Relaxed structures: Pm-3m RuAl(110) on Fm-3m TbAs(100)

4 cells of RuAl(110) on 3 of TbAs(100), with [001] along [001]; the film is strained by +3.7% and −2.2% in the plane and +0.1% along its normal. The learned potential PET-MAD placed the film on the substrate, for up to three pairs of terminations. DFT then relaxed up to 6 Å on each side of the interface, with the rest of the substrate held and the rest of the film rigid, and the same atoms of each slab alone.

The interface (24 Al, 12 As, 24 Ru and 12 Tb atoms), relaxed in r2SCAN+rVV10:
72
Lattice="4.1182 4.1182 0 -8.2364 4.1182 0 0 0 35.84" pbc="T T F"
As -0.001 0.005 7.117
As -4.119 4.123 7.117
As -0.001 4.123 7.117
Tb -2.062 2.065 7.257
Tb 2.056 2.065 7.257
Tb -2.062 6.183 7.257
Tb 0 0.003 10.05
Tb -4.119 4.122 10.05
Tb 0 4.122 10.05
As -2.062 2.062 10.079
As 2.056 2.062 10.079
As -2.062 6.18 10.079
As -4.124 4.122 12.915
As -4.118 8.233 12.915
Tb -2.062 2.059 12.979
Tb 2.057 2.059 12.961
As -0.003 4.118 12.961
Tb -2.062 6.177 12.961
Tb -0.066 0.059 15.709
Tb -4.06 4.053 15.708
Tb -0.004 4.114 15.859
As -2.064 2.055 15.966
As -6.046 6.038 16.058
As -2.198 6.31 16.059
Ru -6.182 4.113 18.005
Ru -4.122 6.171 18.004
Ru -1.122 2.996 18.242
Ru 1.113 5.228 18.242
Al 1.457 2.651 18.37
Al -1.467 5.573 18.37
Al -0.481 0.468 18.541
Al -3.647 3.637 18.541
Al -5.156 5.145 20.299
Al -3.09 7.196 20.299
Ru 0.539 1.547 20.429
Al -2.064 2.052 20.445
Ru -4.667 2.557 20.429
Ru 2.558 3.567 20.43
Al -0.005 4.111 20.353
Ru -2.567 4.655 20.43
Al -0.526 0.514 22.506
Al 1.547 2.559 22.529
Ru -1.019 3.094 22.498
Al -3.601 3.59 22.506
Ru -6.182 4.111 22.454
Ru 1.01 5.128 22.498
Al -1.556 5.663 22.528
Ru -4.123 6.17 22.455
Ru 0.51 1.538 24.603
Al -2.064 2.053 24.588
Ru -4.638 2.567 24.603
Ru 2.569 3.597 24.603
Al -0.005 4.112 24.588
Ru -2.579 4.626 24.603
Al -5.153 5.141 24.588
Al -3.094 7.2 24.588
Al -0.519 0.508 26.698
Al 1.54 2.567 26.698
Ru -1.034 3.082 26.674
Al -3.608 3.597 26.698
Ru -6.181 4.111 26.674
Ru 1.026 5.141 26.674
Al -1.548 5.656 26.698
Ru -4.122 6.17 26.674
Ru 0.514 1.538 28.764
Al -2.062 2.053 28.76
Ru -4.634 2.567 28.764
Ru 2.573 3.597 28.764
Al -0.002 4.112 28.76
Ru -2.575 4.626 28.764
Al -5.15 5.142 28.76
Al -3.091 7.201 28.76

The strained slab of Pm-3m RuAl(110) alone (24 Al and 24 Ru atoms), relaxed in r2SCAN+rVV10:
48
Lattice="4.1182 4.1182 0 -8.2364 4.1182 0 0 0 24" pbc="T T F"
Al -0.522 0.498 6.769
Al 1.537 2.557 6.769
Ru -1.037 3.072 6.769
Al -3.611 3.587 6.769
Ru -6.185 4.101 6.769
Ru 1.022 5.131 6.769
Al -1.552 5.646 6.769
Ru -4.125 6.16 6.769
Ru 0.508 1.527 8.856
Al -2.066 2.042 8.854
Ru -4.64 2.557 8.856
Ru 2.567 3.586 8.856
Al -0.007 4.101 8.854
Ru -2.581 4.616 8.856
Al -5.155 5.131 8.854
Al -3.096 7.19 8.854
Al -0.523 0.498 10.947
Al 1.536 2.557 10.947
Ru -1.037 3.072 10.942
Al -3.611 3.587 10.947
Ru -6.185 4.101 10.942
Ru 1.022 5.131 10.942
Al -1.552 5.646 10.947
Ru -4.126 6.16 10.942
Al -2.067 2.042 13.041
Al -0.008 4.101 13.041
Al -5.156 5.13 13.041
Al -3.096 7.19 13.041
Ru 0.507 1.527 13.056
Ru -4.641 2.556 13.056
Ru 2.566 3.586 13.056
Ru -2.582 4.615 13.056
Ru -1.036 3.071 15.127
Ru -6.184 4.1 15.127
Ru 1.023 5.13 15.127
Ru -4.125 6.159 15.127
Al -0.521 0.497 15.151
Al 1.538 2.556 15.151
Al -3.61 3.586 15.151
Al -1.551 5.645 15.151
Ru 0.511 1.527 17.217
Al -2.064 2.043 17.213
Ru -4.636 2.556 17.217
Ru 2.571 3.586 17.217
Al -0.005 4.102 17.213
Ru -2.577 4.615 17.217
Al -5.153 5.131 17.213
Al -3.094 7.19 17.213
